Relaxed structures from a DFT study of C on N's site at the prismatic stacking fault on (11-20) in AlN (P63mc)

They can include metastable forms and reference structures, such as a clean host or a free molecule. Learned potentials proposed many of the starting structures, and made any amorphous part.

A guest at one site (Al120CN119, charge -1), relaxed in r2SCAN:
240
Lattice="9.9579 0 0 0 10.7633 0 -2.4895 0 23.4933" pbc="T T T"
Al 0.004 0.9 0.716
N 3.084 0.9 0.711
Al 4.984 0.9 0.719
N 8.063 0.899 0.715
N 0.594 4.489 0.712
Al 2.494 4.489 0.715
N 5.574 4.488 0.714
Al 7.473 4.488 0.718
Al 0.005 6.282 0.718
N 3.084 6.283 0.714
Al 4.984 6.282 0.719
N 8.063 6.282 0.716
N 0.594 9.87 0.714
Al 2.495 9.87 0.718
N 5.574 9.869 0.716
Al 7.473 9.869 0.719
N 0.595 1.8 2.261
Al 2.495 1.8 2.265
N 5.575 1.799 2.265
Al 7.474 1.798 2.271
Al 0.006 3.593 2.269
N 3.085 3.594 2.261
Al 4.985 3.592 2.271
N 8.064 3.592 2.267
N 0.595 7.181 2.265
Al 2.496 7.183 2.27
N 5.575 7.18 2.267
Al 7.474 7.18 2.273
Al 0.006 8.974 2.273
N 3.085 8.975 2.267
Al 4.985 8.974 2.275
N 8.064 8.974 2.268
Al 0.007 0.902 3.82
N 3.088 0.905 3.805
Al 4.987 0.903 3.827
N 8.065 0.903 3.816
N 0.596 4.492 3.813
Al 2.497 4.495 3.817
N 5.577 4.491 3.817
Al 7.476 4.491 3.826
Al 0.007 6.285 3.825
N 3.086 6.289 3.817
Al 4.986 6.285 3.828
N 8.066 6.285 3.82
N 0.597 9.872 3.818
Al 2.498 9.877 3.826
N 5.577 9.871 3.821
Al 7.476 9.873 3.828
N 0.6 1.799 5.359
Al 2.501 1.806 5.363
N 5.579 1.799 5.37
Al 7.476 1.8 5.38
Al 0.01 3.591 5.375
N 3.088 3.603 5.357
Al 4.988 3.592 5.379
N 8.068 3.595 5.372
N 0.598 7.182 5.371
Al 2.5 7.195 5.377
N 5.579 7.181 5.374
Al 7.478 7.185 5.381
Al 0.013 8.976 5.383
N 3.089 8.984 5.372
Al 4.987 8.976 5.385
N 8.069 8.977 5.373
Al 0.009 0.892 6.918
N 3.096 0.918 6.89
Al 4.992 0.898 6.941
N 8.073 0.902 6.915
N 0.598 4.492 6.914
Al 2.498 4.519 6.909
N 5.583 4.486 6.922
Al 7.477 4.5 6.93
Al 0.009 6.278 6.928
N 3.091 6.306 6.916
Al 4.988 6.276 6.932
N 8.068 6.294 6.927
N 0.607 9.863 6.928
Al 2.51 9.891 6.942
N 5.58 9.863 6.931
Al 7.478 9.88 6.933
N 0.582 1.806 8.437
N 3.103 3.641 8.428
Al 2.492 1.846 8.458
N 5.635 1.795 8.465
Al 7.514 1.813 8.495
Al 0.013 3.575 8.477
Al 4.989 3.557 8.482
N 8.082 3.611 8.476
N 0.611 7.163 8.478
Al 2.506 7.198 8.493
N 5.589 7.169 8.482
Al 7.481 7.203 8.493
Al 0.022 8.951 8.495
N 3.101 8.969 8.478
Al 4.99 8.961 8.505
N 8.086 8.979 8.473
Al 0.106 0.898 10.013
Al 4.986 0.928 10.016
C 3.07 1.046 10.033
N 8.131 0.961 10.013
N 0.618 4.414 10.007
Al 2.522 4.441 10.009
N 5.591 4.42 10.006
Al 7.487 4.485 10.005
Al 0.028 6.27 10.008
N 3.102 6.323 10.006
Al 4.994 6.272 10.006
N 8.086 6.339 10.009
N 0.609 9.779 10.021
N 5.624 9.8 10.014
Al 2.526 9.921 10.009
Al 7.51 9.878 10.009
Al 2.501 0.897 11.836
N 5.641 0.947 11.834
Al 7.523 0.886 11.815
N 3.104 4.426 11.826
N 8.083 4.417 11.813
Al 0.024 4.475 11.809
Al 4.996 4.478 11.809
N 0.612 6.331 11.816
Al 2.511 6.267 11.807
N 5.594 6.334 11.814
Al 7.489 6.272 11.811
N 3.109 9.767 11.84
N 8.091 9.788 11.818
Al 0.023 9.858 11.816
Al 4.997 9.878 11.803
N 0.586 0.927 11.861
Al 4.996 1.801 13.328
N 0.611 3.589 13.346
Al 2.507 3.553 13.335
N 5.588 3.592 13.343
Al 7.479 3.559 13.331
Al 0.012 7.188 13.333
Al 4.988 7.194 13.328
N 8.077 7.158 13.344
Al 2.502 8.932 13.34
Al 7.478 8.943 13.329
N 5.59 8.971 13.345
Al 0.01 1.804 13.352
N 3.104 1.779 13.382
N 8.081 1.786 13.361
N 3.097 7.148 13.351
N 0.608 8.962 13.355
N 0.601 0.895 14.914
Al 2.501 0.878 14.906
N 5.579 0.897 14.903
Al 7.475 0.881 14.894
Al 0.009 4.486 14.89
N 3.089 4.469 14.901
Al 4.986 4.488 14.889
N 8.068 4.472 14.895
N 0.598 6.277 14.898
Al 2.498 6.258 14.893
N 5.578 6.28 14.894
Al 7.475 6.263 14.889
N 3.089 9.848 14.907
Al 0.01 9.868 14.892
Al 4.987 9.869 14.887
N 8.068 9.853 14.896
Al 0.007 1.789 16.45
Al 4.987 1.79 16.444
N 0.597 3.584 16.449
Al 2.498 3.577 16.445
N 5.577 3.585 16.447
Al 7.476 3.58 16.441
Al 0.008 7.172 16.442
N 3.086 7.165 16.449
Al 4.987 7.173 16.44
N 8.065 7.168 16.446
Al 2.497 8.959 16.447
N 5.577 8.966 16.449
Al 7.476 8.962 16.441
N 3.088 1.785 16.462
N 8.066 1.787 16.452
N 0.597 8.964 16.452
N 0.596 0.892 18.008
Al 2.496 0.89 18.003
N 5.575 0.893 18.005
Al 7.474 0.892 17.998
N -1.894 4.481 18
Al 0.006 4.482 17.996
N 3.085 4.48 18.003
Al 4.985 4.482 17.995
N 0.595 6.275 18.002
Al 2.496 6.273 17.997
N 5.575 6.275 18.001
Al 7.474 6.274 17.995
N -1.894 9.861 18.001
Al 0.006 9.862 17.998
N 3.085 9.86 18.006
Al 4.985 9.863 17.996
Al 7.473 3.585 19.549
Al 0.005 7.173 19.55
Al 4.984 7.173 19.549
N -1.895 1.792 19.554
Al 0.004 1.792 19.552
N 3.084 1.792 19.557
Al 4.984 1.792 19.551
N 0.595 3.585 19.553
Al 2.495 3.585 19.551
N 5.574 3.586 19.553
N -1.895 7.173 19.552
N 3.084 7.172 19.554
N 0.594 8.966 19.555
Al 2.494 8.966 19.553
N 5.574 8.967 19.554
Al 7.473 8.967 19.55
N 0.594 0.896 21.106
Al 2.494 0.896 21.107
N 5.573 0.896 21.106
Al 7.472 0.896 21.104
N -1.896 4.485 21.103
Al 0.004 4.485 21.102
N 3.084 4.485 21.105
Al 4.983 4.484 21.103
N 0.594 6.278 21.105
Al 2.494 6.278 21.105
N 5.573 6.278 21.105
Al 7.473 6.278 21.103
N -1.896 9.866 21.104
Al 0.004 9.866 21.104
N 3.084 9.866 21.107
Al 4.983 9.866 21.104
N -1.896 1.796 22.654
Al 0.004 1.796 22.656
N 3.084 1.796 22.657
Al 4.983 1.795 22.658
N 0.594 3.589 22.655
Al 2.494 3.589 22.658
N 5.573 3.589 22.657
Al 7.473 3.589 22.656
N -1.896 7.177 22.655
Al 0.004 7.177 22.657
N 3.084 7.177 22.657
Al 4.983 7.177 22.658
N 0.594 8.97 22.657
Al 2.494 8.97 22.66
N 5.573 8.97 22.658
Al 7.473 8.971 22.658

A guest at one site (Al120CN119, charge -1), relaxed in r2SCAN:
240
Lattice="9.9579 0 0 0 10.7633 0 -2.4895 0 23.4933" pbc="T T T"
Al 0.006 0.899 0.719
N 3.085 0.899 0.712
Al 4.985 0.899 0.721
N 8.064 0.898 0.714
N 0.595 4.487 0.709
Al 2.496 4.487 0.714
N 5.575 4.487 0.713
Al 7.474 4.486 0.719
Al 0.006 6.28 0.717
N 3.085 6.281 0.71
Al 4.985 6.28 0.719
N 8.064 6.28 0.714
N 0.596 9.869 0.713
Al 2.496 9.87 0.718
N 5.575 9.868 0.714
Al 7.474 9.868 0.72
N 0.597 1.796 2.265
Al 2.498 1.798 2.274
N 5.577 1.795 2.268
Al 7.476 1.796 2.274
Al 0.007 3.589 2.268
N 3.088 3.59 2.254
Al 4.986 3.589 2.274
N 8.066 3.589 2.263
N 0.597 7.178 2.263
Al 2.497 7.179 2.268
N 5.577 7.178 2.265
Al 7.476 7.177 2.274
Al 0.008 8.971 2.272
N 3.087 8.973 2.263
Al 4.986 8.971 2.274
N 8.066 8.971 2.267
Al 0.013 0.9 3.829
N 3.088 0.902 3.817
Al 4.986 0.9 3.832
N 8.069 0.898 3.818
N 0.6 4.486 3.807
Al 2.501 4.487 3.816
N 5.58 4.485 3.817
Al 7.477 4.484 3.827
Al 0.01 6.277 3.824
N 3.089 6.282 3.807
Al 4.989 6.277 3.827
N 8.068 6.28 3.819
N 0.599 9.868 3.817
Al 2.5 9.874 3.825
N 5.578 9.868 3.82
Al 7.477 9.869 3.827
N 3.093 3.597 5.342
N 0.606 1.79 5.375
Al 2.511 1.803 5.392
N 5.58 1.791 5.378
Al 7.479 1.797 5.382
Al 0.014 3.586 5.372
Al 4.99 3.591 5.392
N 8.075 3.585 5.364
N 0.6 7.177 5.365
Al 2.502 7.181 5.369
N 5.582 7.174 5.372
Al 7.479 7.177 5.381
Al 0.011 8.966 5.376
N 3.091 8.972 5.361
Al 4.989 8.966 5.381
N 8.069 8.973 5.373
Al 0.015 0.88 6.929
N 3.094 0.872 6.917
Al 4.988 0.891 6.942
N 8.076 0.899 6.922
N 0.579 4.491 6.899
Al 2.499 4.494 6.931
N 5.625 4.481 6.918
Al 7.507 4.491 6.933
Al 0.013 6.27 6.923
N 3.095 6.309 6.903
Al 4.99 6.253 6.928
N 8.076 6.297 6.929
N 0.602 9.847 6.927
Al 2.503 9.864 6.924
N 5.583 9.853 6.93
Al 7.479 9.877 6.93
N 0.591 1.749 8.484
Al 2.505 1.809 8.493
N 5.627 1.769 8.485
Al 7.506 1.819 8.49
Al 0.081 3.564 8.487
C 3.084 3.599 8.486
Al 4.985 3.567 8.498
N 8.118 3.595 8.481
N 0.615 7.16 8.478
Al 2.512 7.178 8.484
N 5.59 7.16 8.479
Al 7.481 7.195 8.489
Al 0.017 8.938 8.487
Al 4.989 8.938 8.486
N 3.099 8.964 8.473
N 8.081 8.978 8.479
Al 0.022 0.877 10.006
N 3.103 0.895 10.004
Al 4.995 0.887 9.994
N 8.086 0.949 10.017
N 0.579 4.441 10.037
N 5.641 4.429 10.022
Al 2.499 4.494 10.017
Al 7.523 4.489 10.005
Al 0.023 6.282 10.014
Al 4.997 6.267 10.006
N 3.104 6.389 10.043
N 8.087 6.359 10.018
N 0.611 9.779 10.019
Al 2.513 9.835 10.01
N 5.595 9.788 10.013
Al 7.488 9.864 10.007
N 0.615 0.948 11.816
Al 2.513 0.878 11.799
Al 7.485 0.889 11.808
N 5.589 0.953 11.812
N 8.084 4.435 11.83
Al 0.017 4.504 11.823
N 3.107 4.452 11.841
Al 5.003 4.491 11.804
Al 2.513 6.291 11.822
N 5.591 6.35 11.822
Al 7.482 6.279 11.811
N 0.614 6.357 11.828
N 3.101 9.785 11.828
N 8.08 9.798 11.82
Al 0.019 9.861 11.815
Al 4.994 9.862 11.808
Al 0.013 1.815 13.325
N 3.095 1.784 13.335
Al 4.987 1.815 13.324
N 8.076 1.785 13.34
N 0.608 3.596 13.348
Al 2.502 3.572 13.331
N 5.587 3.595 13.344
Al 7.478 3.568 13.331
Al 0.007 7.2 13.34
Al 4.987 7.198 13.335
N 8.074 7.168 13.349
Al 2.498 8.946 13.344
Al 7.476 8.947 13.335
N 5.586 8.98 13.348
N 3.097 7.172 13.364
N 0.605 8.98 13.354
N 0.597 0.907 14.893
Al 2.496 0.891 14.886
N 5.576 0.907 14.892
Al 7.474 0.89 14.887
Al 0.007 4.493 14.892
N 3.087 4.475 14.902
Al 4.985 4.493 14.888
N 8.066 4.476 14.897
N 0.596 6.285 14.9
Al 2.496 6.267 14.897
N 5.576 6.285 14.898
Al 7.474 6.268 14.891
Al 0.005 9.88 14.894
N 3.086 9.863 14.901
Al 4.985 9.878 14.89
N 8.065 9.861 14.896
Al 0.006 1.798 16.441
N 3.085 1.792 16.445
Al 4.985 1.798 16.44
N 8.064 1.792 16.444
N 0.596 3.591 16.448
Al 2.496 3.586 16.445
N 5.575 3.591 16.446
Al 7.474 3.586 16.442
Al 0.006 7.179 16.445
Al 4.985 7.178 16.443
N 8.064 7.174 16.447
N 0.595 8.973 16.448
Al 2.496 8.969 16.445
N 5.574 8.973 16.446
Al 7.474 8.968 16.443
N 3.085 7.175 16.451
N 0.594 0.899 17.999
Al 2.495 0.897 17.995
N 5.573 0.899 17.998
Al 7.473 0.897 17.995
N -1.895 4.485 17.999
Al 0.005 4.487 17.996
N 3.084 4.485 18.002
Al 4.984 4.487 17.996
N 0.594 6.28 18.001
Al 2.494 6.279 17.999
N 5.573 6.28 18.001
Al 7.473 6.279 17.996
N -1.895 9.867 18
Al 0.005 9.869 17.997
N 3.084 9.867 18.002
Al 4.984 9.869 17.996
N -1.896 1.795 19.55
Al 0.004 1.796 19.55
Al 4.983 1.795 19.55
Al 7.473 3.589 19.55
N 3.083 1.795 19.551
N 0.594 3.589 19.55
Al 2.494 3.589 19.551
N 5.573 3.589 19.551
N -1.896 7.177 19.551
Al 0.004 7.178 19.551
N 3.084 7.177 19.553
Al 4.983 7.177 19.551
N 0.594 8.971 19.551
Al 2.494 8.971 19.552
N 5.573 8.971 19.551
Al 7.473 8.971 19.551
N 0.594 0.899 21.102
Al 2.494 0.899 21.105
N 5.573 0.898 21.103
Al 7.473 0.899 21.104
N -1.896 4.487 21.101
Al 0.004 4.487 21.102
N 3.084 4.486 21.103
Al 4.983 4.486 21.104
N 0.594 6.28 21.102
Al 2.494 6.28 21.105
N 5.573 6.28 21.103
Al 7.473 6.28 21.104
N -1.896 9.868 21.103
Al 0.004 9.869 21.104
N 3.084 9.868 21.104
Al 4.983 9.868 21.105
N -1.895 1.796 22.654
Al 0.005 1.796 22.658
N 3.084 1.795 22.655
Al 4.984 1.795 22.659
N 0.595 3.589 22.651
Al 2.494 3.589 22.659
N 5.573 3.589 22.654
Al 7.473 3.589 22.656
N -1.895 7.178 22.653
Al 0.005 7.178 22.657
N 3.084 7.178 22.655
Al 4.984 7.177 22.659
N 0.595 8.972 22.654
Al 2.495 8.971 22.659
N 5.573 8.971 22.655
Al 7.473 8.971 22.658

A guest at one site (Al120CN119, charge -1), relaxed in r2SCAN:
240
Lattice="9.9579 0 0 0 10.7633 0 -2.4895 0 23.4933" pbc="T T T"
Al 0.007 0.898 0.715
N 3.088 0.899 0.699
Al 4.987 0.899 0.72
N 8.066 0.897 0.709
N 0.597 4.488 0.709
Al 2.497 4.488 0.715
N 5.577 4.487 0.712
Al 7.476 4.485 0.72
Al 0.008 6.281 0.719
N 3.087 6.282 0.71
Al 4.987 6.281 0.721
N 8.066 6.28 0.713
N 0.598 9.868 0.711
Al 2.499 9.87 0.72
N 5.577 9.867 0.714
Al 7.476 9.868 0.721
N 0.599 1.796 2.254
Al 2.501 1.796 2.26
N 5.581 1.795 2.263
Al 7.477 1.793 2.274
Al 0.01 3.587 2.27
N 3.089 3.591 2.254
Al 4.989 3.587 2.273
N 8.068 3.588 2.265
N 0.599 7.178 2.264
Al 2.5 7.182 2.272
N 5.579 7.178 2.267
Al 7.478 7.178 2.274
Al 0.013 8.973 2.275
N 3.088 8.973 2.264
Al 4.986 8.973 2.278
N 8.069 8.97 2.265
Al 0.014 0.897 3.818
N 3.094 0.904 3.784
Al 4.99 0.902 3.837
N 8.075 0.892 3.81
N 0.6 4.489 3.81
Al 2.502 4.489 3.815
N 5.582 4.485 3.817
Al 7.479 4.485 3.827
Al 0.011 6.277 3.823
N 3.092 6.279 3.808
Al 4.989 6.276 3.827
N 8.069 6.28 3.818
N 0.607 9.864 3.821
Al 2.512 9.874 3.839
N 5.579 9.865 3.823
Al 7.478 9.868 3.828
N 0.579 1.808 5.345
Al 2.5 1.797 5.374
N 5.625 1.797 5.365
Al 7.51 1.794 5.383
Al 0.015 3.589 5.373
N 3.095 3.615 5.351
Al 4.992 3.571 5.378
N 8.076 3.602 5.377
N 0.602 7.16 5.373
Al 2.505 7.164 5.376
N 5.583 7.166 5.378
Al 7.481 7.178 5.38
N 3.095 8.937 5.365
Al 0.016 8.959 5.377
Al 4.992 8.97 5.391
N 8.076 8.965 5.367
Al 0.087 0.886 6.929
C 3.071 0.905 6.934
Al 4.979 0.885 6.929
N 8.114 0.905 6.932
N 0.607 4.473 6.932
Al 2.511 4.475 6.928
N 5.581 4.472 6.932
Al 7.478 4.494 6.929
Al 0.016 6.263 6.93
N 3.091 6.277 6.933
Al 4.988 6.262 6.93
N 8.073 6.287 6.933
N 0.58 9.821 6.932
N 5.624 9.842 6.932
Al 2.5 9.87 6.928
Al 7.509 9.88 6.929
N 0.589 1.802 8.515
Al 2.502 1.819 8.492
N 5.631 1.79 8.496
Al 7.509 1.812 8.483
Al 0.015 3.57 8.493
N 3.103 3.621 8.506
Al 4.991 3.552 8.489
N 8.083 3.607 8.485
N 0.61 7.156 8.488
Al 2.505 7.186 8.493
N 5.59 7.161 8.484
Al 7.48 7.198 8.488
Al 0.016 8.941 8.491
N 3.103 8.947 8.496
Al 4.992 8.952 8.477
N 8.084 8.972 8.494
Al 0.019 0.895 10.013
Al 4.998 0.903 9.999
N 8.084 0.956 10.021
N 0.61 4.428 10.02
N 5.591 4.423 10.015
Al 2.507 4.491 10.015
Al 7.484 4.487 10.005
Al 0.017 6.274 10.01
N 3.101 6.34 10.024
Al 4.995 6.274 10.005
N 8.079 6.342 10.015
N 0.619 9.805 10.013
N 5.588 9.803 10.011
Al 2.52 9.887 9.991
Al 7.484 9.871 10.005
N 3.104 0.986 10.051
Al 2.506 0.891 11.822
Al 7.486 0.889 11.812
N 0.609 0.953 11.827
N 5.594 0.957 11.82
N 3.099 4.425 11.827
N 8.078 4.422 11.818
Al 0.016 4.489 11.813
Al 4.994 4.488 11.81
N 0.609 6.343 11.822
Al 2.506 6.278 11.815
N 5.589 6.342 11.818
Al 7.484 6.275 11.811
N 3.099 9.8 11.818
N 8.081 9.798 11.817
Al 0.021 9.866 11.808
Al 4.992 9.873 11.806
Al 0.007 1.813 13.335
Al 4.988 1.813 13.33
N 8.073 1.785 13.345
N 0.604 3.596 13.345
Al 2.497 3.565 13.336
N 5.584 3.596 13.344
Al 7.475 3.565 13.331
Al 0.007 7.198 13.334
N 3.095 7.167 13.348
Al 4.986 7.198 13.331
N 8.072 7.165 13.345
Al 2.498 8.948 13.331
Al 7.475 8.947 13.33
N 0.605 8.977 13.346
N 5.583 8.979 13.342
N 3.095 1.786 13.353
N 0.596 0.904 14.897
Al 2.494 0.887 14.895
N 5.575 0.905 14.894
Al 7.473 0.887 14.891
Al 0.004 4.494 14.891
N 3.085 4.477 14.897
Al 4.983 4.494 14.89
N 8.064 4.477 14.893
N 0.595 6.286 14.895
Al 2.494 6.269 14.893
N 5.574 6.286 14.893
Al 7.472 6.268 14.891
Al 0.005 9.876 14.89
N 3.085 9.859 14.894
Al 4.984 9.876 14.889
N 8.064 9.858 14.893
Al 0.005 1.796 16.443
N 3.084 1.792 16.447
Al 4.984 1.796 16.443
N 8.063 1.792 16.444
N 0.594 3.59 16.445
Al 2.495 3.586 16.444
N 5.573 3.591 16.444
Al 7.473 3.585 16.442
Al 0.005 7.178 16.443
N 3.084 7.173 16.446
Al 4.984 7.178 16.442
N 8.063 7.173 16.444
N 0.594 8.972 16.444
Al 2.495 8.967 16.443
N 5.573 8.972 16.444
Al 7.474 8.967 16.442
N 0.594 0.898 17.997
Al 2.494 0.896 17.998
N 5.573 0.898 17.998
Al 7.473 0.896 17.996
N -1.896 4.485 17.997
Al 0.004 4.487 17.996
N 3.084 4.485 17.999
Al 4.983 4.486 17.996
N 0.594 6.28 17.998
Al 2.494 6.279 17.997
N 5.573 6.28 17.998
Al 7.473 6.278 17.996
N -1.896 9.866 17.997
Al 0.005 9.868 17.996
N 3.083 9.866 17.998
Al 4.983 9.868 17.996
N -1.896 1.795 19.547
Al 0.004 1.795 19.549
N 3.084 1.795 19.549
N 0.594 3.589 19.548
N 5.573 3.589 19.549
Al 7.473 3.589 19.55
N -1.895 7.177 19.549
N 3.084 7.176 19.55
N 0.594 8.971 19.549
N 5.573 8.97 19.549
Al 4.983 1.795 19.55
Al 2.494 3.588 19.551
Al 0.005 7.177 19.55
Al 4.984 7.177 19.551
Al 2.494 8.97 19.552
Al 7.473 8.97 19.55
N 0.595 0.898 21.097
Al 2.495 0.898 21.105
N 5.574 0.898 21.1
Al 7.473 0.898 21.102
N -1.895 4.487 21.099
Al 0.005 4.487 21.103
N 3.084 4.486 21.101
Al 4.984 4.486 21.105
N 0.595 6.28 21.1
Al 2.495 6.28 21.106
N 5.574 6.28 21.102
Al 7.474 6.28 21.104
N -1.895 9.868 21.101
Al 0.005 9.868 21.104
N 3.084 9.867 21.102
Al 4.984 9.867 21.105
N -1.894 1.796 22.648
N 0.596 3.59 22.649
Al 0.006 1.796 22.653
N 3.086 1.796 22.652
Al 4.985 1.795 22.658
Al 2.496 3.589 22.659
N 5.575 3.589 22.653
Al 7.475 3.589 22.657
N -1.894 7.177 22.652
Al 0.006 7.178 22.658
N 3.086 7.177 22.654
Al 4.985 7.177 22.66
N 0.596 8.971 22.652
Al 2.496 8.971 22.661
N 5.575 8.97 22.653
Al 7.475 8.971 22.659

A guest at one site (Al120CN119, charge -1), relaxed in r2SCAN:
240
Lattice="9.9579 0 0 0 10.7633 0 -2.4895 0 23.4933" pbc="T T T"
Al 0.013 0.9 0.722
N 3.089 0.899 0.71
Al 4.986 0.9 0.725
N 8.069 0.897 0.711
N 0.6 4.486 0.701
Al 2.501 4.485 0.707
N 5.581 4.485 0.71
Al 7.478 4.483 0.721
Al 0.011 6.277 0.717
N 3.09 6.281 0.701
Al 4.989 6.277 0.72
N 8.069 6.278 0.712
N 0.599 9.868 0.711
Al 2.5 9.872 0.719
N 5.579 9.868 0.713
Al 7.478 9.868 0.721
N 3.094 3.593 2.232
N 0.607 1.791 2.268
Al 2.512 1.8 2.286
N 5.58 1.792 2.27
Al 7.479 1.793 2.275
Al 0.014 3.587 2.265
Al 4.991 3.592 2.284
N 8.075 3.581 2.257
N 0.601 7.179 2.258
Al 2.502 7.178 2.262
N 5.583 7.175 2.264
Al 7.479 7.174 2.274
Al 0.011 8.967 2.269
N 3.092 8.967 2.255
Al 4.99 8.966 2.274
N 8.069 8.969 2.265
Al 0.016 0.886 3.824
N 3.095 0.86 3.811
Al 4.991 0.897 3.838
N 8.076 0.89 3.813
N 0.579 4.498 3.791
Al 2.501 4.484 3.822
N 5.625 4.487 3.811
Al 7.51 4.481 3.83
Al 0.015 6.279 3.82
N 3.095 6.301 3.797
Al 4.992 6.262 3.825
N 8.076 6.289 3.822
N 0.603 9.851 3.819
Al 2.505 9.851 3.822
N 5.583 9.857 3.823
Al 7.481 9.866 3.826
N 0.58 1.751 5.38
Al 2.502 1.787 5.379
N 5.624 1.773 5.38
Al 7.51 1.798 5.379
Al 0.088 3.582 5.379
C 3.072 3.587 5.381
Al 4.981 3.582 5.379
N 8.114 3.588 5.38
N 0.608 7.166 5.38
Al 2.513 7.155 5.379
N 5.582 7.166 5.38
Al 7.48 7.175 5.379
Al 0.018 8.958 5.379
N 3.092 8.958 5.379
Al 4.99 8.958 5.379
N 8.074 8.971 5.38
Al 0.014 0.876 6.93
N 3.095 0.867 6.946
Al 4.99 0.888 6.917
N 8.076 0.896 6.944
Al 2.499 4.494 6.934
N 5.625 4.48 6.947
Al 7.509 4.49 6.925
Al 0.014 6.27 6.934
Al 4.99 6.253 6.93
N 8.076 6.296 6.935
N 0.602 9.843 6.939
N 5.583 9.85 6.935
Al 2.504 9.859 6.932
Al 7.479 9.874 6.928
N 0.579 4.491 6.967
N 3.095 6.309 6.961
N 0.615 1.783 8.485
Al 2.513 1.82 8.473
N 5.588 1.784 8.483
Al 7.479 1.814 8.486
Al 0.014 3.565 8.495
N 3.103 3.601 8.522
Al 4.992 3.572 8.478
N 8.083 3.59 8.497
N 0.609 7.169 8.496
Al 2.503 7.199 8.498
N 5.59 7.166 8.49
Al 7.479 7.194 8.487
Al 0.011 8.945 8.491
Al 4.99 8.945 8.487
N 3.1 8.976 8.498
N 8.077 8.977 8.489
Al 0.02 0.897 10.003
Al 4.992 0.897 10.001
N 3.098 0.961 10.014
N 8.08 0.96 10.014
N 0.609 4.418 10.027
N 5.591 4.42 10.018
Al 2.507 4.486 10.02
Al 7.484 4.485 10.006
Al 0.017 6.271 10.008
N 3.099 6.345 10.027
Al 4.995 6.273 10.006
N 8.079 6.34 10.015
N 0.609 9.805 10.015
N 5.589 9.805 10.013
Al 2.507 9.875 10.006
Al 7.485 9.871 10.005
Al 2.505 0.898 11.809
Al 7.483 0.895 11.809
N 0.609 0.963 11.817
N 5.587 0.962 11.815
N 3.099 4.428 11.83
N 8.076 4.424 11.82
Al 0.014 4.49 11.817
Al 4.994 4.49 11.813
N 0.608 6.344 11.821
Al 2.504 6.278 11.817
N 5.589 6.343 11.818
Al 7.483 6.275 11.811
N 3.098 9.807 11.818
N 8.077 9.805 11.817
Al 0.015 9.873 11.811
Al 4.993 9.873 11.809
Al 0.007 1.817 13.332
N 3.093 1.787 13.343
Al 4.986 1.817 13.331
N 8.072 1.786 13.342
N 0.604 3.598 13.347
Al 2.496 3.569 13.338
N 5.583 3.598 13.345
Al 7.475 3.568 13.333
Al 0.006 7.2 13.333
N 3.093 7.172 13.347
Al 4.986 7.2 13.332
N 8.072 7.169 13.343
Al 7.474 8.95 13.331
N 0.603 8.981 13.343
Al 2.496 8.952 13.333
N 5.582 8.981 13.342
N 0.595 0.907 14.892
Al 2.493 0.89 14.891
N 5.574 0.907 14.891
Al 7.472 0.889 14.89
Al 0.004 4.497 14.892
N 3.084 4.48 14.896
Al 4.983 4.496 14.892
N 8.063 4.479 14.892
N 0.595 6.289 14.892
Al 2.494 6.272 14.893
N 5.574 6.289 14.892
Al 7.472 6.271 14.891
Al 0.004 9.878 14.891
N 3.084 9.861 14.893
Al 4.983 9.878 14.891
N 8.063 9.861 14.891
Al 0.005 1.798 16.443
N 3.084 1.793 16.443
Al 4.984 1.798 16.443
N 8.063 1.793 16.442
N 0.594 3.592 16.443
Al 2.495 3.588 16.445
N 5.573 3.592 16.443
Al 7.473 3.587 16.443
Al 0.005 7.18 16.443
N 3.084 7.176 16.444
Al 4.984 7.18 16.443
N 8.063 7.175 16.442
N 0.594 8.974 16.442
Al 2.495 8.97 16.444
N 5.573 8.974 16.442
Al 7.473 8.969 16.443
N 0.594 0.9 17.995
Al 2.494 0.898 17.998
N 5.573 0.9 17.996
Al 7.473 0.898 17.997
N -1.895 4.486 17.995
Al 0.005 4.488 17.996
N 3.084 4.486 17.997
Al 4.984 4.487 17.997
N 0.594 6.282 17.995
Al 2.494 6.28 17.998
N 5.573 6.281 17.996
Al 7.473 6.28 17.996
N -1.895 9.868 17.995
Al 0.005 9.87 17.997
N 3.084 9.868 17.997
Al 4.984 9.869 17.997
N -1.895 1.795 19.547
N 3.084 1.795 19.548
N 0.595 3.59 19.543
N 5.574 3.589 19.547
Al 7.473 3.589 19.549
N -1.895 7.178 19.546
Al 0.005 7.179 19.55
N 3.085 7.178 19.548
N 0.595 8.972 19.546
N 5.574 8.971 19.548
Al 0.006 1.796 19.551
Al 4.984 1.796 19.552
Al 2.495 3.589 19.552
Al 4.984 7.178 19.552
Al 2.495 8.971 19.552
Al 7.474 8.971 19.551
N 0.596 0.899 21.099
Al 2.496 0.899 21.107
N 5.575 0.898 21.1
Al 7.475 0.899 21.106
N -1.894 4.487 21.095
Al 0.007 4.487 21.1
N 3.086 4.487 21.099
Al 4.985 4.486 21.105
N 0.596 6.281 21.096
Al 2.496 6.28 21.106
N 5.575 6.28 21.1
Al 7.475 6.28 21.104
N -1.894 9.868 21.099
Al 0.007 9.869 21.104
N 3.086 9.868 21.101
Al 4.985 9.868 21.106
N 0.599 3.589 22.639
N 5.577 3.588 22.65
N -1.892 7.178 22.649
N 0.597 8.972 22.65
N -1.892 1.795 22.651
Al 0.009 1.797 22.66
N 3.087 1.794 22.654
Al 4.987 1.795 22.661
Al 2.497 3.589 22.66
Al 7.476 3.589 22.655
Al 0.008 7.179 22.655
N 3.088 7.178 22.652
Al 4.987 7.176 22.66
Al 2.497 8.971 22.661
N 5.577 8.97 22.653
Al 7.477 8.971 22.659
